Relaxed structures from a DFT study of Al on Os's site paired with one Os vacancy in Os2Al3 (I4/mmm)

They can include metastable forms and reference structures, such as a clean host or a free molecule. Learned potentials proposed many of the starting structures, and made any amorphous part.

A periodic cell (Al76Os48), relaxed in r2SCAN:
124
Lattice="7.7646 -7.7646 7.086 7.7646 7.7646 7.086 -7.7646 7.7646 7.086" pbc="T T T"
Os 1.531 -1.524 1.55
Os 1.545 1.557 1.485
Al -0.007 0.037 2.783
Al 4.646 -1.534 4.301
Al -1.467 1.633 4.336
Al 4.66 1.569 4.318
Al -1.467 4.578 4.336
Al 4.66 4.641 4.318
Al 1.493 1.627 4.384
Al 1.493 4.583 4.384
Os -0.012 0.026 5.586
Os 3.088 0.017 5.563
Os 3.107 3.105 5.604
Al 1.56 -1.547 7.084
Al 4.652 -1.536 7.063
Al 1.587 1.512 7.115
Al 4.665 1.522 7.097
Al 7.771 1.534 7.094
Al 1.587 4.698 7.115
Al 4.665 4.688 7.097
Al 7.771 4.676 7.094
Al -4.664 7.762 7.087
Al -1.558 7.767 7.1
Al 1.56 7.757 7.084
Al -4.776 4.793 7.155
Al -1.501 4.772 7.174
Os -3.1 3.105 8.436
Os 6.213 -3.099 8.522
Os 6.213 9.309 8.522
Os 3.114 -3.104 8.603
Os 9.31 -3.111 8.571
Os 0.008 -0.003 8.62
Os 3.126 -0.021 8.616
Os 6.217 -0.014 8.611
Os 9.296 -0.03 8.636
Os 0.01 3.105 8.607
Os 3.094 3.105 8.589
Os 6.215 3.105 8.591
Os 9.326 3.105 8.591
Os -3.12 6.23 8.608
Os 0.009 6.214 8.62
Os 3.126 6.231 8.616
Os 6.217 6.224 8.611
Os -3.114 9.321 8.605
Os 0.004 9.318 8.594
Os 3.114 9.315 8.603
Al 4.705 -4.659 9.745
Al 7.739 -4.659 9.705
Al 1.534 7.75 9.849
Al 4.705 -1.591 9.863
Al 7.758 -1.591 9.869
Al 1.583 1.532 9.876
Al 4.665 1.552 9.86
Al 7.757 1.554 9.867
Al -4.656 4.659 9.859
Al -1.58 4.659 9.862
Al 1.583 4.679 9.876
Al 4.665 4.659 9.86
Al 7.757 4.656 9.867
Al -4.686 7.805 9.889
Al -1.554 7.78 9.871
Al 4.705 7.801 9.863
Al 3.05 -3.039 11.326
Al 3.05 9.249 11.326
Al 3.137 -0.025 11.391
Al 6.211 -0.014 11.403
Al 9.304 -0.01 11.391
Al 12.41 -0.02 11.387
Al 0.011 3.105 11.373
Al 3.118 3.105 11.394
Al 6.209 3.105 11.406
Al 9.312 3.105 11.395
Al 12.407 3.105 11.416
Al -0.008 6.207 11.383
Al 3.137 6.236 11.391
Al 6.211 6.225 11.402
Al 9.304 6.221 11.391
Al 0.014 9.332 11.401
Al 0.014 12.408 11.401
Os 10.853 -1.571 12.649
Os 1.552 -1.546 12.649
Os 1.566 1.545 12.632
Os 10.862 1.547 12.647
Os -1.559 4.657 12.621
Os 1.566 4.666 12.632
Os 10.862 4.664 12.647
Os -1.548 7.773 12.648
Os 1.552 7.757 12.649
Os 1.661 10.87 12.648
Os 4.676 -1.653 12.651
Os 7.752 -1.58 12.672
Os 4.661 1.54 12.663
Os 7.761 1.549 12.659
Os 4.661 4.67 12.663
Os 7.761 4.661 12.659
Os 4.676 7.863 12.652
Os -1.525 10.87 12.677
Al 4.483 10.87 12.849
Al 12.417 -0.018 14.149
Al 0.014 3.105 14.105
Al 12.408 3.105 14.131
Al 3.103 3.105 14.166
Al 6.21 3.105 14.178
Al 9.321 3.105 14.165
Al 0.003 6.218 14.153
Al 3.101 6.213 14.173
Al 6.206 6.208 14.185
Al 2.989 9.182 14.241
Al 6.263 9.203 14.26
Os 4.65 4.654 15.691
Os 7.768 4.657 15.68
Os 4.644 7.745 15.694
Al 6.217 3.105 16.942
Al 9.322 3.105 16.926
Al 9.299 6.225 16.935
Al 3.108 9.316 16.945
Al 6.184 9.316 16.948
Al 3.081 3.105 16.953
Al 3.078 6.17 16.975
Al 6.211 6.195 16.957
Al 7.756 7.768 18.469
Os 6.216 6.202 19.734
Os 6.206 9.319 19.707
Al 7.768 7.757 21.239

A periodic cell (Al76Os48), relaxed in r2SCAN:
124
Lattice="7.7646 -7.7646 7.086 7.7646 7.7646 7.086 -7.7646 7.7646 7.086" pbc="T T T"
Os 1.545 1.533 1.412
Os 1.498 -1.494 1.568
Al -0.118 0.137 2.664
Al 3.063 0.04 2.811
Al 3.034 3.03 2.788
Al 4.647 -1.531 4.303
Al 4.638 1.567 4.343
Al -1.54 4.565 4.252
Al 4.625 4.61 4.311
Al 1.372 1.436 4.387
Os -1.444 1.748 4.403
Os 3.063 0.012 5.583
Os 2.946 3.083 5.57
Os -3.093 6.085 5.559
Os -0.003 6.067 5.57
Al 0.144 3.255 5.803
Al 1.601 -1.597 7.11
Al 4.649 -1.555 7.077
Al -1.474 1.484 7.14
Al 7.766 1.549 7.106
Al 4.658 1.55 7.11
Al 4.655 4.669 7.096
Al 7.771 4.67 7.098
Al -4.65 7.746 7.078
Al 1.566 7.748 7.089
Al -1.562 7.754 7.107
Al 1.699 1.474 7.215
Al -4.794 4.798 7.178
Al -1.579 4.829 7.225
Al 1.72 4.812 7.185
Os 6.209 -6.193 8.366
Os 6.21 -3.125 8.531
Os 0.037 3.118 8.46
Os 3.142 -3.139 8.642
Os 9.31 -3.124 8.625
Os 3.133 -0.031 8.646
Os 6.217 -0.017 8.607
Os 9.293 -0.027 8.631
Os 3.14 3.12 8.627
Os 6.217 3.115 8.614
Os 9.304 3.114 8.618
Os -3.136 6.239 8.642
Os 0.01 6.222 8.624
Os 6.218 6.235 8.576
Os -3.127 9.317 8.615
Os 0.002 9.316 8.6
Os 3.12 9.303 8.597
Os 3.165 6.259 8.663
Al 7.734 -4.74 9.714
Al 7.731 -1.592 9.85
Al -1.561 1.593 9.828
Al 4.703 -1.586 9.864
Al 4.691 1.544 9.885
Al 7.747 1.544 9.878
Al 1.579 1.565 9.886
Al -1.564 4.642 9.867
Al 1.581 4.673 9.884
Al 4.711 4.692 9.9
Al 7.742 4.681 9.89
Al 10.832 4.683 9.891
Al -1.557 7.794 9.885
Al 1.534 7.759 9.862
Al 4.789 7.864 9.859
Al 9.403 -3.025 11.306
Al 3.052 9.251 11.332
Al 3.137 -0.022 11.387
Al 6.223 -0.039 11.429
Al 9.296 -0.026 11.39
Al 12.443 0.015 11.372
Al 0.017 3.119 11.384
Al 3.14 3.115 11.392
Al 6.224 3.101 11.427
Al 9.296 3.1 11.398
Al 12.4 3.11 11.39
Al -0.009 6.213 11.388
Al 3.147 6.252 11.385
Al 9.249 6.259 11.447
Al 0.009 9.332 11.424
Al 0.007 12.395 11.4
Al 6.284 6.29 11.476
Os 10.884 -1.548 12.644
Os 1.569 1.546 12.604
Os 10.857 1.542 12.633
Os -1.546 1.566 12.588
Os -1.559 4.663 12.617
Os 1.573 4.673 12.632
Os 10.85 4.673 12.642
Os 4.727 7.892 12.635
Os 4.672 1.532 12.67
Os 7.766 1.517 12.682
Os 4.671 4.696 12.662
Os 7.757 4.672 12.687
Os -1.553 7.775 12.668
Os 1.559 7.751 12.662
Os -1.559 10.87 12.686
Os 1.664 10.86 12.659
Al 4.534 10.889 12.89
Al 12.412 -0.019 14.13
Al 0.044 3.141 14.092
Al 12.377 3.125 14.106
Al 3.107 3.114 14.159
Al 6.196 3.1 14.193
Al 9.338 3.106 14.178
Al 6.184 6.146 14.218
Al 0.004 6.2 14.16
Al 3.097 6.198 14.172
Al 2.979 9.207 14.252
Os 4.673 7.759 15.632
Os 4.629 10.888 15.554
Os 4.635 4.626 15.709
Os 7.771 4.659 15.697
Os 7.786 7.738 15.699
Al 12.522 3.003 16.843
Al 9.321 3.089 16.934
Al 3.146 6.238 16.927
Al 3.105 9.311 16.947
Al 6.21 3.092 16.957
Al 6.183 6.174 16.964
Al 9.323 6.194 16.953
Al 10.823 4.694 18.415
Al 7.752 7.763 18.448
Os 6.208 6.191 19.711
Os 9.321 6.205 19.723
Al 7.767 7.736 21.183

A periodic cell (Al76Os48), relaxed in r2SCAN:
124
Lattice="7.7646 -7.7646 7.086 7.7646 7.7646 7.086 -7.7646 7.7646 7.086" pbc="T T T"
Os 1.542 1.536 1.464
Os 1.49 -1.489 1.571
Al 4.659 -1.542 4.297
Al 1.478 1.512 4.263
Al 4.646 1.577 4.34
Al -1.552 4.546 4.264
Al 4.641 4.633 4.32
Os -1.552 1.916 4.406
Os 3.078 0.005 5.556
Os 2.965 3.097 5.567
Os -3.097 6.081 5.57
Os -0.007 6.081 5.57
Al 0.154 3.194 5.809
Al 1.568 -1.566 7.096
Al 4.614 -1.532 7.052
Al 4.642 1.54 7.095
Al 4.64 4.673 7.095
Al -4.657 7.738 7.083
Al 1.552 7.738 7.083
Al -1.552 7.751 7.103
Al 1.655 1.422 7.161
Al -4.805 4.814 7.186
Al -1.552 4.827 7.227
Al 1.7 4.814 7.186
Os 6.212 -3.083 8.44
Os 0.032 3.127 8.487
Os 3.118 9.3 8.55
Os 3.144 -3.133 8.625
Os 9.281 -3.133 8.625
Os 3.136 -0.024 8.638
Os 6.212 -0.011 8.603
Os 9.288 -0.024 8.638
Os 3.116 3.103 8.607
Os 6.212 3.097 8.593
Os 9.308 3.103 8.607
Os -3.122 6.239 8.637
Os 0.017 6.239 8.637
Os 6.212 6.226 8.606
Os -3.109 9.322 8.604
Os 0.004 9.322 8.604
Os 3.17 6.276 8.657
Al 4.832 -4.801 9.626
Al 7.592 -4.801 9.626
Al -1.552 1.578 9.848
Al 4.833 7.931 9.814
Al 7.592 7.931 9.814
Al 4.706 -1.591 9.854
Al 7.718 -1.591 9.854
Al 1.561 1.544 9.871
Al 4.682 1.545 9.879
Al 7.743 1.545 9.879
Al -1.552 4.645 9.871
Al 4.675 4.646 9.874
Al 7.749 4.645 9.874
Al 1.598 4.69 9.881
Al 10.827 4.69 9.881
Al -4.663 7.79 9.884
Al -1.552 7.801 9.89
Al 1.559 7.79 9.884
Al 3.061 -3.057 11.305
Al 9.364 -3.057 11.305
Al 3.181 9.276 11.348
Al 3.131 -0.024 11.392
Al 6.212 -0.033 11.433
Al 9.294 -0.024 11.392
Al 12.426 -0.011 11.376
Al 0.043 3.127 11.383
Al 3.118 3.094 11.397
Al 6.212 3.094 11.428
Al 9.306 3.094 11.397
Al 12.382 3.128 11.383
Al 0.001 6.222 11.383
Al 6.212 6.202 11.391
Al 3.181 6.268 11.377
Al 9.243 6.268 11.377
Al 0.014 9.342 11.425
Al 0.018 12.398 11.406
Os 1.554 -1.553 12.643
Os 10.87 -1.553 12.643
Os 1.549 1.541 12.642
Os 10.876 1.541 12.642
Os -1.552 1.572 12.604
Os -1.552 4.643 12.616
Os 1.583 4.682 12.626
Os 10.841 4.682 12.626
Os 1.581 7.77 12.642
Os 4.657 1.528 12.682
Os 7.767 1.528 12.682
Os 4.659 4.659 12.67
Os 7.765 4.659 12.67
Os -1.553 7.774 12.671
Os 4.724 7.788 12.698
Os 7.7 7.788 12.698
Os -1.552 10.879 12.692
Os 1.695 10.862 12.653
Al 4.506 10.959 12.895
Al 12.429 -0.018 14.147
Al 0.063 3.136 14.087
Al 12.361 3.136 14.087
Al 0.045 6.233 14.138
Al 3.097 3.124 14.168
Al 6.212 3.11 14.187
Al 9.327 3.125 14.168
Al 3.092 6.198 14.182
Al 6.212 6.17 14.198
Al 3.005 9.186 14.247
Al 0.017 9.305 14.181
Al 0.02 12.437 14.181
Al 6.212 9.252 14.266
Os 4.628 10.891 15.573
Os 4.65 4.641 15.705
Os 7.774 4.641 15.705
Os 4.654 7.751 15.692
Os 7.77 7.751 15.693
Al 3.074 3.074 16.941
Al 9.35 3.074 16.941
Al 3.118 6.211 16.937
Al 9.307 6.211 16.937
Al 6.212 3.097 16.961
Al 6.212 6.187 16.965
Al 3.099 9.308 16.957
Al 7.763 7.754 18.462
Os 6.212 6.211 19.747
Al 7.76 7.747 21.233

A periodic cell (Al76Os48), relaxed in r2SCAN:
124
Lattice="7.7646 -7.7646 7.086 7.7646 7.7646 7.086 -7.7646 7.7646 7.086" pbc="T T T"
Os 1.554 -1.555 1.538
Os -1.544 1.542 1.514
Os 1.554 1.552 1.522
Al 0.021 -0.023 2.773
Al -1.502 1.501 4.247
Al 1.58 -1.582 4.294
Al 4.658 -1.578 4.305
Al 1.542 1.565 4.314
Al 4.658 1.557 4.32
Al 1.543 4.645 4.314
Al 4.658 4.653 4.32
Al 4.658 -4.659 4.469
Os 3.103 -3.104 5.608
Os 3.104 -0.003 5.56
Al -3.106 3.105 5.574
Os -0.087 3.105 5.595
Os 3.096 3.105 5.584
Os -3.106 6.124 5.595
Al 4.658 -4.659 7.119
Al 4.658 -1.532 7.085
Al -1.447 1.446 7.108
Al 1.555 1.526 7.086
Al 4.658 1.536 7.088
Al 7.762 1.526 7.086
Al 1.555 4.684 7.086
Al 4.658 4.674 7.088
Al 7.761 4.684 7.086
Al -4.765 4.764 7.108
Al -1.447 4.764 7.108
Al 4.658 7.742 7.085
Al -4.686 7.766 7.086
Al -1.527 7.766 7.086
Al 1.542 7.753 7.088
Os 3.095 -3.097 8.6
Os 6.221 -3.097 8.6
Os 9.319 -3.107 8.608
Os -0.002 0.001 8.624
Os 3.105 0.001 8.608
Os 6.211 0.001 8.608
Os 9.319 0.001 8.624
Os 0 3.105 8.574
Os 3.104 3.105 8.595
Os 6.212 3.105 8.595
Os 9.317 3.105 8.574
Os -3.106 6.211 8.574
Os -0.002 6.209 8.625
Os 3.105 6.209 8.608
Os 6.211 6.209 8.608
Os -3.106 9.316 8.595
Os -0.003 9.317 8.608
Os 3.096 9.307 8.6
Al 4.658 -4.659 9.797
Al 7.763 -4.659 9.848
Al 4.658 -1.555 9.848
Al -1.61 1.608 9.797
Al -4.603 4.602 9.797
Al -1.61 4.602 9.797
Al 4.658 7.765 9.848
Al 1.53 -1.532 9.859
Al 7.786 -1.531 9.859
Al 1.556 1.559 9.873
Al 4.658 1.556 9.859
Al 7.761 1.56 9.873
Al 1.555 4.651 9.873
Al 4.658 4.654 9.859
Al 7.761 4.651 9.873
Al 1.531 7.742 9.859
Al -4.652 7.767 9.873
Al -1.561 7.767 9.873
Al 3.054 -3.055 11.333
Al 6.263 -3.055 11.333
Al 3.054 9.266 11.333
Al -0.029 0.027 11.38
Al 3.118 -0.011 11.4
Al 6.198 -0.01 11.4
Al 9.345 0.027 11.38
Al 12.423 0.023 11.391
Al -0.025 3.105 11.391
Al 3.11 3.105 11.406
Al 6.206 3.105 11.406
Al 9.341 3.105 11.391
Al -0.028 6.183 11.38
Al 3.118 6.221 11.4
Al 6.198 6.22 11.4
Al 0.009 9.33 11.399
Al 0.009 12.41 11.4
Os 10.869 -1.551 12.646
Os 7.777 -1.541 12.644
Os 1.55 1.551 12.646
Os 7.766 1.551 12.646
Os 1.55 4.659 12.646
Os 7.766 4.659 12.646
Os -1.553 7.761 12.646
Os 1.54 7.751 12.644
Os 7.776 7.751 12.644
Os -1.551 1.55 12.694
Os 4.658 1.543 12.67
Os 10.868 1.55 12.694
Os -1.551 4.66 12.693
Os 4.658 4.667 12.67
Os 4.658 7.85 12.681
Os -1.544 10.87 12.67
Os 1.639 10.87 12.681
Al 0.021 3.105 14.171
Al 3.089 3.105 14.174
Al 6.227 3.105 14.174
Al 9.295 3.105 14.171
Al 0.01 6.222 14.174
Al 3.079 6.208 14.172
Al 6.237 6.208 14.172
Al 9.306 6.222 14.174
Al 2.999 9.211 14.194
Al 0.01 15.518 14.174
Os 4.658 4.659 15.681
Os 7.762 4.658 15.694
Os 4.658 7.764 15.66
Al 3.109 3.105 16.945
Al 6.207 3.105 16.945
Al 9.318 3.105 16.934
Al 3.161 9.373 16.883
Al 3.113 6.208 16.959
Al 6.203 6.208 16.959
Os 6.212 6.213 19.732
Os 9.304 6.223 19.73

A periodic cell (Al76Os48), relaxed in r2SCAN:
124
Lattice="7.7646 -7.7646 7.086 7.7646 7.7646 7.086 -7.7646 7.7646 7.086" pbc="T T T"
Os 1.515 -1.516 1.546
Os 1.543 1.555 1.491
Al -0.083 0.083 2.71
Al 4.636 -4.637 4.316
Al 1.512 -1.512 4.289
Al 4.658 -1.543 4.306
Al 1.513 1.568 4.313
Al 4.66 1.559 4.324
Al -1.515 4.637 4.27
Al 1.514 4.61 4.293
Al 4.661 4.646 4.316
Al -1.56 1.56 4.438
Os 3.084 -3.085 5.548
Os -0.011 0.011 5.607
Os 3.091 0.009 5.56
Os -0.048 3.11 5.634
Os 3.091 3.102 5.577
Al -3.15 3.149 5.824
Al 4.62 -4.621 7.013
Al 1.559 -1.559 7.092
Al 4.633 -1.541 7.069
Al 1.564 1.536 7.109
Al 4.647 1.54 7.089
Al 1.563 4.679 7.106
Al 4.636 4.665 7.083
Al -4.666 7.74 7.084
Al -1.541 7.748 7.09
Al 1.544 7.735 7.07
Al -1.469 1.469 7.186
Al -4.774 4.773 7.165
Al -1.453 4.759 7.161
Os 6.223 -3.102 8.545
Os -3.115 3.114 8.505
Os 3.102 9.305 8.545
Os 3.137 -3.138 8.611
Os 9.298 -3.126 8.609
Os 0.017 -0.017 8.645
Os 3.115 -0.009 8.612
Os 6.212 -0.001 8.598
Os 9.298 -0.016 8.632
Os 0.006 3.107 8.623
Os 3.112 3.104 8.603
Os 6.213 3.104 8.589
Os 9.308 3.109 8.604
Os -3.109 6.221 8.605
Os 0.015 6.23 8.632
Os 3.126 6.231 8.61
Os 6.209 6.222 8.577
Os -3.104 9.316 8.589
Os 0 9.316 8.598
Al 4.806 -4.807 9.632
Al 7.682 -4.739 9.768
Al 4.679 -1.568 9.848
Al 4.738 7.847 9.769
Al 1.569 -1.569 9.86
Al 7.757 -1.557 9.863
Al 1.57 1.55 9.878
Al -1.559 1.558 9.879
Al 4.665 1.55 9.861
Al 7.749 1.553 9.872
Al -4.678 4.678 9.867
Al -1.558 4.66 9.868
Al 1.582 4.675 9.875
Al 4.669 4.661 9.861
Al 7.743 4.663 9.873
Al -4.664 7.786 9.873
Al -1.554 7.78 9.872
Al 1.556 7.771 9.863
Al 3.11 -3.11 11.318
Al 0.019 -0.02 11.384
Al 3.125 -0.015 11.398
Al 6.201 -0.012 11.409
Al 9.313 -0.003 11.391
Al 12.406 -0.026 11.382
Al 0.026 3.123 11.382
Al 3.118 3.103 11.402
Al 6.205 3.104 11.41
Al 9.307 3.106 11.392
Al 0.002 6.216 11.391
Al 3.154 6.25 11.379
Al 6.196 6.251 11.399
Al 0.011 9.328 11.409
Al 3.127 9.279 11.355
Al 0.014 12.404 11.398
Os 1.573 -1.574 12.638
Os 7.76 -1.57 12.648
Os 10.852 -1.577 12.638
Os -1.554 1.553 12.627
Os 1.576 4.677 12.638
Os 7.755 4.673 12.646
Os 1.57 7.768 12.648
Os 4.666 -1.652 12.651
Os 1.551 1.547 12.664
Os 4.658 1.539 12.678
Os 7.761 1.549 12.663
Os 10.878 1.551 12.653
Os -1.552 4.65 12.653
Os 4.662 4.673 12.662
Os -1.549 7.768 12.663
Os 4.655 7.812 12.719
Os -1.539 10.87 12.678
Os 1.651 10.863 12.651
Al 0.032 -0.032 14.137
Al 12.392 -0.041 14.128
Al 0.04 3.137 14.128
Al 3.1 3.128 14.169
Al 6.224 3.118 14.175
Al 9.305 3.131 14.155
Al 0.029 6.22 14.156
Al 3.085 6.201 14.192
Al 6.228 6.2 14.194
Al 3.005 9.217 14.247
Al 0.016 9.305 14.176
Al 0.024 12.43 14.17
Os 7.773 4.649 15.697
Os 4.66 4.652 15.689
Os 4.657 7.758 15.709
Al 3.104 3.095 16.947
Al 6.214 3.099 16.947
Al 9.332 3.085 16.934
Al 3.089 6.182 16.961
Al 6.214 6.194 16.964
Al 3.104 9.321 16.954
Os 6.218 6.213 19.75

A periodic cell (Al76Os48), relaxed in r2SCAN:
124
Lattice="7.7646 -7.7646 7.086 7.7646 7.7646 7.086 -7.7646 7.7646 7.086" pbc="T T T"
Os 1.556 1.548 1.542
Al 4.696 -4.66 4.337
Al 4.694 -1.588 4.287
Al 1.575 1.542 4.304
Al 4.662 1.557 4.317
Al 1.575 4.667 4.304
Al 4.662 4.653 4.317
Os 3.118 -3.112 5.558
Os 0.001 0.01 5.57
Os 3.121 -0.016 5.555
Os -0.048 3.105 5.551
Os 3.094 3.105 5.595
Al 7.773 -4.66 7.137
Al 1.57 -1.556 7.072
Al 4.652 -1.537 7.089
Al 7.764 -1.543 7.097
Al 1.571 1.514 7.066
Al 4.667 1.517 7.083
Al 7.763 1.527 7.089
Al 1.571 4.695 7.066
Al 4.667 4.692 7.083
Al 7.763 4.682 7.089
Al -4.751 4.776 7.125
Al -1.482 4.769 7.106
Al 4.652 7.746 7.089
Al -4.659 7.757 7.1
Al 7.765 7.753 7.097
Os 6.21 -3.099 8.617
Os 9.32 -3.103 8.628
Os 3.086 0.016 8.609
Os 6.211 0.001 8.612
Os 9.306 -0.011 8.628
Os 3.103 3.105 8.564
Os 6.216 3.105 8.593
Os 9.318 3.105 8.584
Os -3.088 6.19 8.602
Os 0.009 6.224 8.599
Os 3.086 6.194 8.609
Os 6.211 6.209 8.612
Os 9.306 6.221 8.628
Os -3.102 9.314 8.6
Os 0.001 9.32 8.596
Os 3.098 9.31 8.598
Os 6.21 9.309 8.617
Al -1.483 1.641 9.769
Al 1.482 1.629 9.788
Al -1.483 4.568 9.769
Al 1.482 4.58 9.788
Al 7.761 -4.66 9.874
Al 4.642 -1.536 9.857
Al 7.768 -1.547 9.872
Al 4.654 1.563 9.861
Al 7.761 1.558 9.867
Al 4.654 4.647 9.861
Al 7.761 4.651 9.867
Al 4.642 7.746 9.857
Al -4.637 7.752 9.873
Al -1.547 7.769 9.871
Al 1.536 7.756 9.862
Al 7.768 7.757 9.872
Al 3.068 -3.069 11.358
Al 6.217 -3.065 11.358
Al -0.004 0.036 11.387
Al 3.079 0.03 11.377
Al 6.203 0.002 11.397
Al 9.322 0.006 11.391
Al 12.458 0.033 11.373
Al 3.074 3.105 11.397
Al 6.208 3.105 11.406
Al 9.317 3.105 11.398
Al -0.004 6.174 11.387
Al 3.079 6.18 11.377
Al 6.203 6.208 11.397
Al 9.322 6.204 11.391
Al 0.005 9.328 11.405
Al 3.068 9.278 11.358
Al 6.217 9.275 11.358
Al 0.005 12.411 11.405
Al -0.001 3.105 11.545
Os 4.644 -1.589 12.645
Os 1.548 -1.542 12.647
Os 10.885 -1.539 12.641
Os 10.883 1.557 12.644
Os -1.547 7.755 12.644
Os 1.548 7.752 12.647
Os 4.645 7.799 12.645
Os 7.766 -1.565 12.656
Os 1.555 1.548 12.7
Os 7.763 1.55 12.661
Os 4.646 1.551 12.657
Os -1.554 4.658 12.705
Os 1.555 4.661 12.7
Os 4.647 4.658 12.657
Os 7.763 4.66 12.661
Os -1.548 10.869 12.675
Os 1.617 10.869 12.67
Al 4.643 10.869 12.825
Al 6.202 0.004 14.169
Al 9.334 0.001 14.159
Al 3.104 3.105 14.19
Al 6.209 3.105 14.171
Al 9.322 3.105 14.161
Al 12.414 3.105 14.168
Al 3.105 6.217 14.186
Al 6.202 6.205 14.169
Al 3.013 9.198 14.211
Al 6.282 9.204 14.191
Os 4.655 10.869 15.514
Os 4.662 4.66 15.686
Os 7.766 4.654 15.682
Os 10.862 4.664 15.684
Os 7.774 7.75 15.685
Os 4.677 7.784 15.688
Al 6.215 3.105 16.944
Al 9.316 3.105 16.936
Al 12.415 3.105 16.859
Al 9.3 6.218 16.948
Al 3.116 9.333 16.94
Al 3.116 12.406 16.94
Al 3.115 3.105 16.952
Al 3.128 6.223 16.959
Al 6.218 6.205 16.957
Os 6.218 6.219 19.73
Os 6.211 9.316 19.791

A periodic cell (Al76Os48), relaxed in r2SCAN:
124
Lattice="7.7646 -7.7646 7.086 7.7646 7.7646 7.086 -7.7646 7.7646 7.086" pbc="T T T"
Os 1.517 -1.517 1.546
Os 1.525 1.559 1.509
Al -0.039 0.038 2.769
Al -1.567 4.632 4.227
Al 4.653 -4.653 4.321
Al 1.518 -1.519 4.29
Al 4.663 -1.533 4.297
Al 1.537 1.56 4.322
Al 4.665 1.557 4.324
Al 4.664 4.65 4.316
Al 1.554 4.658 4.314
Al -1.555 1.555 4.364
Os 3.071 -3.071 5.519
Os -0.014 0.014 5.581
Os 3.094 0.006 5.565
Os -0.077 3.113 5.569
Os 3.094 3.105 5.58
Os 6.198 -6.199 5.681
Al -3.146 3.147 5.89
Al 4.534 -4.534 6.978
Al 4.582 7.688 7.046
Al 1.571 -1.572 7.103
Al 7.758 -1.575 7.089
Al 4.641 -1.535 7.063
Al 1.555 1.541 7.099
Al 4.646 1.541 7.087
Al 1.549 4.671 7.093
Al 4.643 4.662 7.084
Al -7.717 7.716 7.052
Al -4.668 7.744 7.081
Al -1.542 7.745 7.082
Al -1.465 1.464 7.16
Al -4.778 4.778 7.167
Al -1.448 4.763 7.159
Os -3.113 3.113 8.504
Al 5.94 -5.94 8.596
Os 6.173 -3.208 8.588
Os 3.149 -3.15 8.599
Os 9.324 -3.11 8.605
Os 0.012 -0.013 8.632
Os 3.112 -0.003 8.609
Os 6.207 -0.01 8.59
Os 9.292 -0.023 8.627
Os -0.001 3.104 8.601
Os 3.109 3.103 8.604
Os 6.207 3.103 8.588
Os 9.305 3.108 8.601
Os -3.108 6.224 8.601
Os 0.023 6.237 8.627
Os 3.11 6.205 8.605
Os 6.205 6.24 8.595
Os -3.104 9.321 8.587
Os 0.009 9.322 8.59
Os 3.207 9.356 8.588
Al 4.67 -1.576 9.825
Al 7.735 -1.582 9.848
Al -1.56 1.56 9.846
Al 1.582 7.794 9.848
Al 7.809 -4.632 9.877
Al 1.566 -1.566 9.854
Al 4.663 1.548 9.861
Al 7.744 1.549 9.865
Al 1.563 1.551 9.876
Al -4.668 4.668 9.869
Al -1.552 4.663 9.869
Al 1.558 4.651 9.872
Al 4.667 4.657 9.865
Al 7.74 4.659 9.867
Al 4.631 7.72 9.877
Al -4.659 7.788 9.867
Al -1.549 7.784 9.865
Al 3.113 -3.113 11.295
Al 3.132 9.332 11.314
Al -0.003 0.003 11.405
Al 3.124 -0.016 11.393
Al 6.196 -0.02 11.4
Al 9.296 -0.015 11.385
Al 12.434 -0.001 11.405
Al 0.001 3.095 11.405
Al 3.114 3.1 11.402
Al 6.207 3.1 11.41
Al 9.297 3.102 11.383
Al 0.015 6.233 11.385
Al 3.106 6.21 11.4
Al 6.204 6.227 11.409
Al 0.019 9.333 11.4
Al 0.015 12.405 11.393
Os 4.657 -1.67 12.643
Os 1.573 -1.574 12.629
Os 7.745 -1.576 12.637
Os 10.856 -1.564 12.642
Os 10.863 1.55 12.64
Os -1.55 4.666 12.64
Os 1.564 4.673 12.642
Os 1.576 7.784 12.637
Os 1.67 10.871 12.643
Os 1.556 1.548 12.671
Os 4.658 1.535 12.674
Os 7.76 1.542 12.663
Os 4.659 4.67 12.666
Os 7.758 4.671 12.651
Os -1.543 7.768 12.663
Os 4.65 7.841 12.655
Os -1.535 10.871 12.674
Al 9.299 3.123 14.149
Al 0.077 3.182 14.132
Al 9.339 0.007 14.175
Al 3.103 3.121 14.17
Al 6.223 3.118 14.173
Al 3.093 6.215 14.179
Al 6.223 6.209 14.185
Al 3.002 9.212 14.245
Al 0.02 9.306 14.169
Al 0.02 12.432 14.167
Os 4.661 4.656 15.69
Os 7.767 4.653 15.695
Os 4.66 7.765 15.687
Al 6.217 3.101 16.947
Al 9.34 3.094 16.911
Al 3.107 3.097 16.952
Al 3.113 6.206 16.958
Al 6.213 6.202 16.962
Al 3.101 9.316 16.955
Os 6.216 6.209 19.757
